Relaxed structures from a DFT study of these cases:
- an O vacancy with added 2 F near the interface of amorphous Al2O3 on amorphous InGaZn4O7
- an O vacancy near the interface of amorphous Al2O3 on amorphous InGaZn4O7

They can include metastable forms and reference structures, such as a clean host or a free molecule. Learned potentials proposed many of the starting structures, and made any amorphous part.

A periodic cell (Al52F2Ga11In11O154Zn44), relaxed in r2SCAN:
274
Lattice="11 0 0 0 11 0 0 0 25.5228" pbc="T T T"
Al 3.64 1.347 0.031
Zn 3.64 4.432 0.02
O 5.646 4.008 0.169
O 8.511 7.633 0.165
Zn 0.579 1.372 0.25
Zn 2.224 7.001 0.403
Zn 10.48 7.893 0.364
Zn 5.082 8.661 0.364
Ga 6.654 0.462 0.512
Al 10.83 4.578 0.457
O 7.008 9.686 0.583
In 7.368 5.749 0.654
O 3.205 8.872 0.78
Zn 8.594 2.301 1.443
O 2.998 5.605 1.422
O 5.973 7.198 1.449
O 3.95 1.888 1.69
O 10.419 1.594 1.847
O 6.854 1.356 2.123
O 7.742 4.006 2.099
O 0.896 7.601 2.075
In 7.75 8.422 2.122
O 10.905 4.508 2.236
In 5.691 3.185 2.293
Zn 4.428 6.526 2.413
Zn 1.413 5.736 2.648
Zn 2.357 8.919 2.628
O 8.746 6.649 2.669
Zn 10.726 10.911 2.801
O 9.536 9.391 2.929
O 1.674 10.704 3.003
Ga 3.055 0.962 3.05
Zn 0.349 2.775 3.209
O 4.863 4.877 3.333
Zn 10.463 7.678 3.496
O 3.781 7.924 3.634
O 6.948 9.571 3.646
In 8.966 4.826 3.663
O 2.178 2.435 3.823
O 4.403 10.986 3.816
Zn 6.312 0.606 3.852
O 5.481 2.511 4.396
Zn 5.271 8.947 4.448
O 1.98 5.465 4.498
Ga 8.649 10.012 4.587
O 10.204 3.351 4.739
In 3.442 3.834 4.704
O 10.287 0.166 4.793
Zn 5.746 5.748 4.838
O 0.912 8.369 4.827
O 9.976 6.279 5.102
Zn 2.604 7.319 5.098
O 7.674 0.436 5.345
O 7.568 5.012 5.283
Zn 0.998 10.307 5.262
O 6.354 7.382 5.578
Zn 4.309 0.533 5.694
In 0.393 4.81 5.784
O 8.928 8.632 5.778
Zn 9.448 1.579 5.91
Ga 8.134 6.86 5.917
O 4.67 4.662 6.116
O 2.456 0.243 6.175
In 6.468 3.239 6.187
O 5.07 9.764 6.206
In 10.754 7.921 6.593
O 1.867 3.574 6.672
O 3.277 7.733 6.849
Zn 6.66 10.801 6.906
O 5.412 1.462 7.04
Zn 1.55 1.647 7.033
O 8.216 2.46 7.145
Zn 5.376 8.16 7.255
O 0.778 9.509 7.413
Zn 2.851 9.608 7.398
O 0.607 6.161 7.46
O 10.732 1.487 7.591
O 8.756 6.9 7.74
Zn 4.708 5.12 7.996
O 6.276 4.038 8.221
Zn 2.372 6.794 8.241
O 6.773 9.613 8.422
Zn 9.728 2.869 8.539
Ga 2.006 3.834 8.535
O 5.617 6.763 8.545
Zn 4.259 1.18 8.575
Zn 0.069 10.835 8.624
Zn 7.013 2.34 8.786
O 2.591 2.116 8.9
Zn 7.326 5.627 8.854
O 3.87 10.296 8.921
Zn 10.272 5.726 8.958
O 3.143 5.124 9.143
In 8.362 8.508 9.165
O 8.82 4.472 9.339
O 0.425 4 9.424
O 9.542 10.139 9.685
O 5.707 1.391 9.933
O 2.372 7.728 9.867
O 8.582 2.041 10.062
Zn 5.713 10.226 10.069
O 1.181 10.963 10.244
O 10.444 7.152 10.261
O 7.545 7.072 10.431
Zn 5.54 7.279 10.404
In 2.861 9.608 10.687
Ga 8.582 0.373 10.812
In 2.149 1.697 10.982
Ga 8.439 3.678 11.098
Ga 1.087 7.265 11.067
Zn 3.477 5.115 11.223
O 4.781 8.844 11.25
O 6.615 3.909 11.333
O 7.207 10.339 11.325
Ga 5.421 2.48 11.378
Zn 0.426 4.395 11.382
Zn 10.804 9.985 11.406
O 3.719 3.192 11.536
Zn 8.993 6.945 11.745
O 3.49 0.314 11.809
O 9.621 4.934 11.839
O 4.948 6.141 11.948
O 1.712 5.769 12.051
O 1.204 8.816 12.053
O 9.79 0.421 12.184
O 0.731 2.657 12.166
O 9.411 8.645 12.658
Zn 6.482 5.303 12.762
O 8.452 2.634 12.859
Zn 4.743 7.844 12.982
Zn 7.752 9.58 13.011
O 5.638 1.617 13.109
Ga 10.183 1.983 13.133
Al 4.127 0.531 13.409
O 8.014 6.226 13.602
Zn 0.023 8.588 13.699
Zn 9.679 5.271 13.791
O 3.014 7.525 13.872
Zn 4.289 3.27 14.02
Al 2.002 6.069 14.026
Ga 7.106 2.419 14.088
O 6.351 8.319 14.099
Zn 1.565 2.667 14.163
O 2.688 4.411 14.237
O 0.22 6.662 14.222
O 3.194 1.654 14.288
O 6.168 4.065 14.312
O 4.237 9.978 14.32
O 0.199 1.233 14.423
O 10.508 3.697 14.39
O 7.212 10.646 14.582
O 1.25 9.624 14.848
Al 2.868 8.916 14.933
Al 7.587 7.31 14.958
Al 5.799 9.764 15.241
Al 0.37 10.993 15.572
O 7.805 1.893 15.728
O 9.065 7.796 15.847
Al 8.145 0.186 15.947
O 9.713 10.395 15.94
Al 5.877 4.762 16.035
O 4.334 5.684 15.983
O 1.82 6.018 15.994
O 4.557 3.24 16.13
Al 10.718 3.732 16.113
Al 2.944 4.418 16.143
Al 0.168 6.702 16.051
O 6.833 6.356 16.214
O 1.455 3.252 16.307
O 5.306 0.152 16.546
O 10.082 5.389 16.553
O 3.196 8.411 16.58
O 6.426 8.921 16.68
O 7.37 4.13 16.967
Al 9.729 8.955 16.981
O 0.865 0.54 17.09
Al 4.787 1.776 17.08
O 0.331 8.183 17.07
O 9.818 2.815 17.257
Al 3.49 6.498 17.37
Al 7.918 2.491 17.515
Al 8.503 5.383 17.474
Al 1.552 2.005 17.601
O 7.748 0.082 17.704
Al 6.413 7.474 17.769
Al 1.924 8.655 17.818
O 3.244 1.549 17.948
O 3.058 4.721 17.923
Al 6.095 10.269 17.97
O 6.128 2.316 18.166
O 5.018 6.557 18.389
O 7.783 6.624 18.53
O 2.421 7.201 18.616
O 9.473 9.443 18.676
O 2.218 10.038 18.826
O 1.002 2.922 19.033
O 9.171 4.606 19.044
O 5.966 8.822 19.04
Al 10.127 3.088 19.111
Al 3.331 0.34 19.243
O 8.722 1.936 19.158
O 5.085 0.128 19.319
Al 8.939 0.161 19.26
Al 2.562 4.231 19.508
Al 5.741 3.091 19.682
O 6.455 4.691 19.988
Al 5.2 5.934 20.03
O 3.951 3.11 20.081
O 1.153 5.307 20.059
Al 8.171 5.645 20.083
O 0.721 8.424 20.146
Al 9.984 8.516 20.09
O 10.707 0.326 20.214
Al 2.025 6.998 20.326
Al 1.174 10.169 20.404
O 9.296 7.013 20.479
Al 5.05 8.648 20.547
O 7.719 10.736 20.514
O 3.585 5.582 20.605
O 2.458 0.429 20.78
Al 6.106 0.346 20.859
O 3.322 8.348 20.961
O 5.913 2.069 21.105
O 10.34 3.131 21.147
O 5.873 7.149 21.145
Al 0.656 4.363 21.416
O 9.568 9.23 21.649
Al 10.746 1.394 21.712
O 5.324 9.967 21.66
Al 4.286 2.636 21.828
O 8.439 5.387 21.915
O 2.246 3.75 22.022
O 1.87 6.657 22.128
Al 9.059 7.114 22.233
Al 8.337 10.398 22.215
O 0.946 10.12 22.347
O 9.21 0.953 22.395
Al 3.331 5.354 22.49
Al 2.374 0.329 22.573
O 3.999 1.137 22.742
Al 9.205 4.028 22.691
Al 2.998 8.08 22.744
O 4.746 4.11 22.763
O 1.105 1.652 22.938
O 10.885 4.877 22.923
O 6.854 0.323 23.01
Al 5.996 7.213 23.041
O 7.672 7.881 22.957
O 4.242 6.843 23.13
O 7.496 3.309 23.241
O 10.459 7.49 23.268
Al 10.585 9.32 23.322
Al 5.109 10.581 23.378
O 3.271 9.847 23.477
Al 8.062 1.647 23.581
Al 0.848 6.355 23.644
F 9.713 2.77 23.806
Al 1.746 3.282 23.797
Al 6.114 4.206 23.9
O 8.931 9.897 23.915
O 2.34 5.102 24.071
O 5.795 8.836 24.079
O 6.562 5.879 24.16
O 1.965 7.858 24.228
Al 7.693 8.816 24.548
O 3.201 2.76 24.689
Al 2.114 9.578 24.993
O 5.047 0.364 25.104
O 0.289 9.524 25.056
O 8.004 1.458 25.316
O 0.686 3.239 25.287
O 0.328 6.143 25.409
O 2.174 0.349 25.462
F 9.152 4.62 25.468

A periodic cell (Al52F2Ga11In11O154Zn44), relaxed in r2SCAN:
274
Lattice="11 0 0 0 11 0 0 0 25.5228" pbc="T T T"
Zn 3.591 4.379 0.033
Al 3.623 1.337 0.061
O 5.545 3.854 0.19
O 8.536 7.786 0.223
Zn 0.55 1.272 0.289
F 9.324 3.826 0.307
Zn 2.234 6.959 0.379
Zn 10.499 7.841 0.414
Zn 5.091 8.656 0.396
Ga 6.62 0.494 0.537
Al 10.927 4.431 0.516
O 6.963 9.721 0.603
In 7.488 5.835 0.682
O 3.202 8.834 0.779
O 3.023 5.6 1.416
Zn 8.587 2.31 1.451
O 6.007 7.223 1.488
O 3.917 1.88 1.719
O 10.422 1.551 1.892
O 6.855 1.39 2.136
O 7.64 4.085 2.139
O 0.901 7.584 2.063
In 7.764 8.465 2.146
In 5.657 3.208 2.315
O 0.057 4.453 2.28
Zn 4.462 6.521 2.412
O 8.772 6.603 2.559
Zn 2.369 8.903 2.623
Zn 1.47 5.739 2.672
Zn 10.733 10.886 2.841
O 9.553 9.36 2.99
O 1.684 10.675 3.042
Ga 3.055 0.945 3.085
Zn 0.35 2.733 3.263
O 4.814 4.88 3.376
Zn 10.494 7.657 3.504
O 3.79 7.92 3.634
In 8.926 4.832 3.674
O 6.966 9.591 3.677
O 4.426 10.978 3.824
Zn 6.331 0.628 3.869
O 2.178 2.398 3.889
O 5.476 2.508 4.421
O 1.987 5.48 4.532
Zn 5.266 8.967 4.452
Ga 8.661 10.017 4.632
O 10.299 0.166 4.826
O 10.173 3.366 4.751
In 3.421 3.828 4.75
O 0.924 8.364 4.837
Zn 5.721 5.757 4.864
O 9.952 6.306 5.068
Zn 2.623 7.326 5.109
O 7.554 5.031 5.308
Zn 1.021 10.305 5.272
O 7.683 0.449 5.37
O 6.348 7.396 5.578
Zn 4.327 0.55 5.7
In 0.374 4.828 5.774
O 8.915 8.648 5.839
Zn 9.444 1.587 5.929
Ga 8.118 6.871 5.946
O 4.665 4.66 6.146
O 2.475 0.252 6.183
In 6.463 3.25 6.207
O 5.071 9.774 6.218
In 10.758 7.94 6.599
O 1.85 3.584 6.667
O 3.286 7.742 6.859
Zn 6.662 10.803 6.924
Zn 1.548 1.651 7.025
O 5.424 1.466 7.058
O 8.217 2.479 7.157
Zn 5.379 8.169 7.265
O 0.592 6.171 7.447
O 0.791 9.521 7.414
Zn 2.868 9.618 7.404
O 10.735 1.496 7.595
O 8.746 6.885 7.756
Zn 4.703 5.12 8.024
O 6.268 4.038 8.245
Zn 2.367 6.796 8.234
O 6.773 9.605 8.43
Zn 9.731 2.876 8.547
Ga 1.997 3.839 8.529
O 5.613 6.766 8.55
Zn 4.26 1.19 8.583
Zn 0.071 10.843 8.623
Zn 7.017 2.34 8.795
O 2.59 2.124 8.893
Zn 7.319 5.627 8.869
O 3.876 10.306 8.931
Zn 10.258 5.73 8.952
O 3.126 5.131 9.147
In 8.367 8.508 9.175
O 8.814 4.474 9.347
O 0.415 4.01 9.413
O 9.543 10.146 9.681
O 5.712 1.388 9.94
O 2.362 7.742 9.853
O 8.585 2.043 10.069
Zn 5.711 10.228 10.073
O 10.433 7.164 10.247
O 1.184 10.972 10.241
O 7.538 7.074 10.437
Zn 5.535 7.286 10.405
In 2.86 9.612 10.69
Ga 8.581 0.374 10.813
In 2.157 1.7 10.974
Ga 1.078 7.274 11.05
Ga 8.439 3.682 11.102
Zn 3.471 5.114 11.227
O 6.616 3.911 11.334
O 4.777 8.847 11.253
O 7.208 10.336 11.325
Ga 5.426 2.48 11.38
Zn 0.421 4.403 11.372
Zn 10.806 9.999 11.401
O 3.723 3.192 11.525
Zn 8.989 6.949 11.744
O 3.491 0.318 11.811
O 9.62 4.945 11.835
O 4.943 6.142 11.944
O 1.705 5.779 12.035
O 1.201 8.82 12.041
O 0.736 2.665 12.149
O 9.789 0.427 12.184
O 9.406 8.652 12.646
Zn 6.481 5.31 12.753
O 8.457 2.642 12.864
Zn 4.739 7.844 12.981
Zn 7.747 9.581 13.014
O 5.647 1.618 13.111
Ga 10.19 1.992 13.126
Al 4.131 0.533 13.409
O 8.009 6.233 13.596
Zn 0.016 8.593 13.683
Zn 9.675 5.283 13.786
O 3.01 7.533 13.862
Zn 4.306 3.273 14.011
Al 2.002 6.075 14.002
Ga 7.114 2.424 14.093
Zn 1.582 2.681 14.13
O 6.343 8.321 14.095
O 2.721 4.432 14.203
O 0.219 6.673 14.204
O 3.206 1.665 14.286
O 6.18 4.073 14.304
O 4.229 9.981 14.323
O 0.215 1.241 14.402
O 10.526 3.715 14.363
O 7.209 10.636 14.589
O 1.242 9.62 14.83
Al 2.861 8.917 14.931
Al 7.577 7.314 14.952
Al 5.788 9.762 15.242
Al 0.368 10.994 15.545
O 7.802 1.888 15.738
O 9.049 7.819 15.828
O 9.713 10.415 15.939
Al 8.13 0.181 15.958
Al 5.885 4.771 16.025
O 4.346 5.702 15.981
O 1.817 6.008 15.965
Al 0.18 6.711 16.031
O 4.582 3.252 16.122
Al 10.753 3.76 16.083
Al 2.963 4.436 16.116
O 1.491 3.253 16.235
O 6.835 6.363 16.214
O 5.317 0.158 16.538
O 10.089 5.409 16.53
O 3.184 8.405 16.578
O 6.367 8.905 16.688
O 7.384 4.144 16.939
Al 9.728 8.962 16.96
O 0.9 0.526 17.055
Al 4.825 1.786 17.07
O 0.327 8.186 17.056
O 9.852 2.841 17.213
Al 3.501 6.498 17.381
Al 1.608 1.995 17.509
Al 7.954 2.531 17.501
Al 8.512 5.396 17.457
O 7.731 0.025 17.707
Al 6.404 7.473 17.78
Al 1.918 8.647 17.818
O 3.279 1.535 17.914
O 3.068 4.726 17.902
Al 6.072 10.258 17.971
O 6.157 2.325 18.167
O 5.011 6.568 18.413
O 7.785 6.63 18.523
O 2.407 7.187 18.612
O 9.47 9.439 18.655
O 2.219 10.032 18.821
O 1.087 2.936 18.906
O 9.166 4.589 19.015
O 8.773 1.914 19.081
Al 10.187 3.084 19.069
O 5.965 8.828 19.068
Al 8.928 0.15 19.224
Al 3.322 0.348 19.233
O 5.081 0.141 19.326
Al 2.514 4.178 19.454
Al 5.735 3.095 19.679
O 6.437 4.695 19.971
O 3.939 3.094 20.075
O 1.136 5.272 20.055
Al 8.179 5.644 20.058
Al 5.182 5.932 20.056
O 0.718 8.408 20.13
Al 9.991 8.516 20.055
O 10.663 0.244 20.256
Al 2.008 6.95 20.322
O 9.343 6.997 20.441
Al 1.178 10.135 20.403
O 7.75 10.82 20.548
O 3.562 5.576 20.618
Al 5.019 8.642 20.563
O 2.431 0.417 20.77
Al 6.096 0.352 20.868
O 10.515 3.022 20.921
O 3.281 8.341 20.971
O 5.922 2.088 21.123
O 5.833 7.156 21.179
Al 0.601 4.319 21.404
O 9.489 9.181 21.641
Al 10.744 1.421 21.658
O 5.306 9.972 21.66
Al 4.268 2.631 21.824
O 8.286 5.522 21.875
O 2.221 3.735 22.027
O 1.806 6.616 22.134
Al 9 7.277 22.171
Al 8.397 10.499 22.22
O 0.941 10.05 22.35
O 9.24 1.137 22.538
Al 3.289 5.337 22.493
Al 2.353 0.298 22.56
O 3.979 1.116 22.715
Al 2.925 8.063 22.742
O 4.744 4.088 22.783
O 1.085 1.606 22.911
O 10.773 4.754 22.926
O 6.83 0.344 22.981
O 7.618 7.871 23.041
Al 8.958 4.567 23.112
O 4.172 6.843 23.134
Al 5.933 7.222 23.089
O 10.435 7.476 23.245
Al 10.6 9.289 23.364
Al 5.062 10.562 23.382
O 7.612 3.402 23.478
O 3.235 9.831 23.488
Al 7.91 1.65 23.588
Al 0.788 6.307 23.661
Al 1.743 3.204 23.761
O 8.938 9.931 23.885
Al 6.028 4.22 24.018
O 2.283 5.061 24.076
O 5.747 8.874 24.093
O 1.904 7.831 24.241
O 6.35 5.908 24.294
F 8.86 5.604 24.468
Al 7.68 8.876 24.561
O 3.181 2.716 24.673
Al 2.106 9.556 25.014
O 5.035 0.393 25.092
O 0.279 9.517 25.087
O 0.643 3.097 25.181
O 8.002 1.422 25.301
O 0.274 6.037 25.428
O 2.178 0.311 25.507

A periodic cell (Al52F2Ga11In11O154Zn44), relaxed in r2SCAN:
274
Lattice="11 0 0 0 11 0 0 0 25.5228" pbc="T T T"
O 2.144 0.312 0.026
Al 3.59 1.334 0.093
Zn 3.553 4.407 0.071
Zn 0.488 1.28 0.2
O 5.521 3.967 0.247
O 8.504 7.708 0.185
Al 10.741 4.527 0.424
Zn 2.176 6.949 0.357
Zn 10.455 7.885 0.427
Zn 5.029 8.632 0.38
Ga 6.625 0.484 0.542
O 6.993 9.719 0.598
In 7.403 5.819 0.755
O 3.147 8.82 0.795
O 2.945 5.612 1.441
Zn 8.581 2.27 1.503
O 5.92 7.244 1.486
O 3.924 1.861 1.747
O 10.405 1.545 1.864
O 7.709 3.939 2.139
O 0.821 7.577 2.085
In 7.716 8.45 2.14
O 6.827 1.344 2.155
O 10.893 4.451 2.194
In 5.655 3.174 2.329
Zn 4.395 6.518 2.426
Zn 1.353 5.71 2.638
O 8.551 6.546 2.567
Zn 2.324 8.884 2.632
Zn 10.706 10.875 2.817
O 9.523 9.338 2.967
Ga 3.024 0.934 3.094
O 1.65 10.661 3.064
Zn 0.321 2.746 3.213
O 4.823 4.873 3.356
Zn 10.488 7.692 3.568
O 3.75 7.917 3.649
In 8.908 4.804 3.674
O 6.935 9.582 3.677
O 4.385 10.964 3.846
Zn 6.288 0.605 3.883
O 2.142 2.411 3.855
O 5.444 2.501 4.429
O 1.945 5.464 4.486
Zn 5.235 8.955 4.458
Ga 8.628 10.013 4.616
O 10.177 3.355 4.737
In 3.402 3.827 4.726
O 10.266 0.155 4.803
Zn 5.713 5.749 4.855
O 0.906 8.365 4.874
O 9.937 6.296 5.015
Zn 2.59 7.303 5.114
O 7.541 5.017 5.315
Zn 0.999 10.312 5.262
O 7.66 0.441 5.371
O 6.33 7.387 5.577
Zn 4.303 0.536 5.721
In 0.358 4.821 5.764
O 8.909 8.631 5.798
Zn 9.427 1.576 5.922
Ga 8.103 6.865 5.926
O 4.639 4.663 6.131
O 2.448 0.244 6.186
In 6.441 3.242 6.208
O 5.065 9.766 6.224
In 10.728 7.945 6.634
O 1.841 3.585 6.656
O 3.268 7.736 6.854
Zn 6.649 10.798 6.932
Zn 1.536 1.654 7.024
O 5.411 1.46 7.062
O 8.203 2.473 7.152
Zn 5.361 8.162 7.265
O 0.578 6.163 7.43
O 0.767 9.523 7.434
Zn 2.834 9.608 7.418
O 10.718 1.496 7.584
O 8.758 6.899 7.734
Zn 4.687 5.118 8.011
O 6.25 4.033 8.239
Zn 2.355 6.786 8.228
O 6.77 9.602 8.438
Zn 9.717 2.876 8.539
Ga 1.989 3.837 8.521
O 5.606 6.758 8.545
Zn 4.252 1.186 8.592
Zn 0.06 10.857 8.632
Zn 7.008 2.34 8.796
O 2.577 2.12 8.879
Zn 7.303 5.622 8.867
Zn 10.247 5.724 8.947
O 3.864 10.302 8.929
O 3.115 5.13 9.141
In 8.367 8.507 9.18
O 8.799 4.475 9.337
O 0.402 4.01 9.401
O 9.532 10.154 9.683
O 2.353 7.748 9.835
O 5.71 1.384 9.942
O 8.579 2.048 10.07
Zn 5.709 10.226 10.079
O 10.423 7.167 10.229
O 1.182 10.977 10.242
O 7.532 7.069 10.429
Zn 5.528 7.28 10.401
In 2.857 9.611 10.693
Ga 8.572 0.379 10.82
In 2.163 1.699 10.969
Ga 1.07 7.277 11.032
Ga 8.436 3.684 11.102
Zn 3.474 5.106 11.233
O 4.775 8.842 11.249
O 6.615 3.911 11.336
O 7.199 10.346 11.34
Ga 5.428 2.478 11.385
Zn 0.417 4.406 11.362
Zn 10.802 10.006 11.398
O 3.722 3.184 11.49
Zn 8.981 6.952 11.741
O 3.496 0.316 11.814
O 9.616 4.95 11.824
O 4.946 6.139 11.943
O 1.702 5.784 12.018
O 1.196 8.82 12.024
O 0.74 2.671 12.136
O 9.789 0.436 12.182
O 9.403 8.66 12.626
Zn 6.482 5.309 12.761
O 8.466 2.651 12.877
Zn 4.751 7.844 12.983
Zn 7.748 9.586 13.025
O 5.657 1.624 13.12
Ga 10.199 2 13.123
Al 4.137 0.538 13.413
O 8.012 6.244 13.595
Zn 0.01 8.596 13.667
Zn 9.677 5.294 13.781
O 3.015 7.545 13.849
Zn 4.341 3.268 14.047
Al 2.01 6.083 13.98
Ga 7.131 2.421 14.115
Zn 1.6 2.701 14.102
O 6.347 8.328 14.097
O 2.768 4.454 14.172
O 0.223 6.687 14.186
O 3.217 1.679 14.28
O 10.56 3.741 14.346
O 6.21 4.077 14.317
O 4.233 9.991 14.332
O 0.228 1.25 14.391
O 7.226 10.629 14.612
O 1.24 9.616 14.804
Al 2.862 8.921 14.927
Al 7.582 7.323 14.958
Al 5.789 9.768 15.254
Al 0.378 10.993 15.523
O 7.802 1.881 15.769
O 9.05 7.855 15.818
O 1.824 6.01 15.932
Al 8.132 0.173 15.994
Al 5.915 4.786 16.04
O 4.374 5.724 15.973
Al 0.2 6.734 16.013
O 9.732 10.439 15.973
O 4.625 3.263 16.142
Al 10.797 3.801 16.066
Al 2.989 4.469 16.09
O 1.536 3.265 16.177
O 6.858 6.375 16.229
O 5.344 0.175 16.544
O 10.112 5.441 16.525
O 3.181 8.409 16.576
O 6.314 8.887 16.701
O 0.985 0.504 17.008
O 7.412 4.16 16.951
Al 9.739 8.969 16.973
Al 4.88 1.802 17.104
O 0.344 8.195 17.052
O 9.884 2.888 17.18
Al 1.668 1.989 17.43
Al 3.534 6.52 17.383
Al 8.004 2.56 17.509
Al 8.557 5.395 17.487
O 7.731 10.95 17.729
Al 6.427 7.468 17.802
Al 1.928 8.654 17.83
O 3.318 1.547 17.919
O 3.09 4.755 17.873
Al 6.064 10.239 17.978
O 6.2 2.34 18.221
O 5.026 6.576 18.426
O 7.811 6.626 18.55
O 2.434 7.196 18.622
O 9.481 9.39 18.68
O 1.136 2.954 18.791
O 2.228 10.034 18.844
O 8.87 1.849 19
Al 10.246 3.057 19.048
O 9.201 4.577 19.026
O 5.981 8.829 19.101
Al 8.945 0.105 19.241
Al 3.316 0.366 19.247
O 5.075 0.135 19.321
Al 2.501 4.146 19.378
Al 5.739 3.117 19.729
O 6.418 4.728 19.989
O 3.919 3.132 20.086
O 1.185 5.241 20.051
Al 8.173 5.613 20.091
Al 5.175 5.967 20.084
Al 10.013 8.466 20.08
O 0.742 8.383 20.151
O 10.669 0.18 20.274
Al 2.045 6.928 20.335
Al 1.194 10.11 20.426
O 9.399 6.931 20.488
Al 5.017 8.68 20.591
O 7.75 10.85 20.578
O 3.574 5.617 20.674
O 2.436 0.421 20.801
Al 6.088 0.374 20.848
O 10.771 2.9 20.841
O 3.281 8.359 21.01
O 5.838 2.08 21.161
F 8.402 3.302 21.236
O 5.803 7.195 21.214
Al 0.651 4.291 21.402
O 9.479 9.167 21.645
Al 10.773 1.357 21.678
O 5.285 10.028 21.678
Al 4.197 2.662 21.861
O 8.115 5.686 21.978
O 2.248 3.711 22.099
O 1.794 6.606 22.146
Al 8.957 7.297 22.194
Al 8.385 10.488 22.25
O 0.93 10.056 22.373
Al 3.278 5.338 22.537
Al 2.35 0.301 22.597
O 9.273 1.114 22.59
Al 8.826 4.247 22.568
O 3.936 1.162 22.805
O 10.623 4.738 22.803
Al 2.934 8.065 22.771
O 4.724 4.097 22.863
O 1.075 1.582 22.987
O 7.582 7.992 23.014
O 6.842 0.341 23.052
Al 5.945 7.235 23.101
O 4.172 6.83 23.209
O 10.38 7.48 23.28
Al 10.587 9.292 23.38
Al 5.059 10.594 23.408
O 3.228 9.845 23.517
Al 7.928 1.647 23.629
O 7.579 3.398 23.601
Al 0.736 6.329 23.633
Al 1.657 3.208 23.811
O 8.951 9.934 23.918
Al 6.047 4.254 24.058
O 2.193 5.07 24.101
O 5.709 8.888 24.119
O 1.872 7.856 24.229
O 6.489 5.931 24.297
Al 7.672 8.888 24.576
O 3.031 2.745 24.819
Al 2.08 9.565 25.029
O 5.026 0.418 25.123
O 0.368 3.13 25.111
O 0.257 9.535 25.11
O 8.039 1.43 25.352
O 0.232 6.104 25.395
F 9.064 4.587 25.485
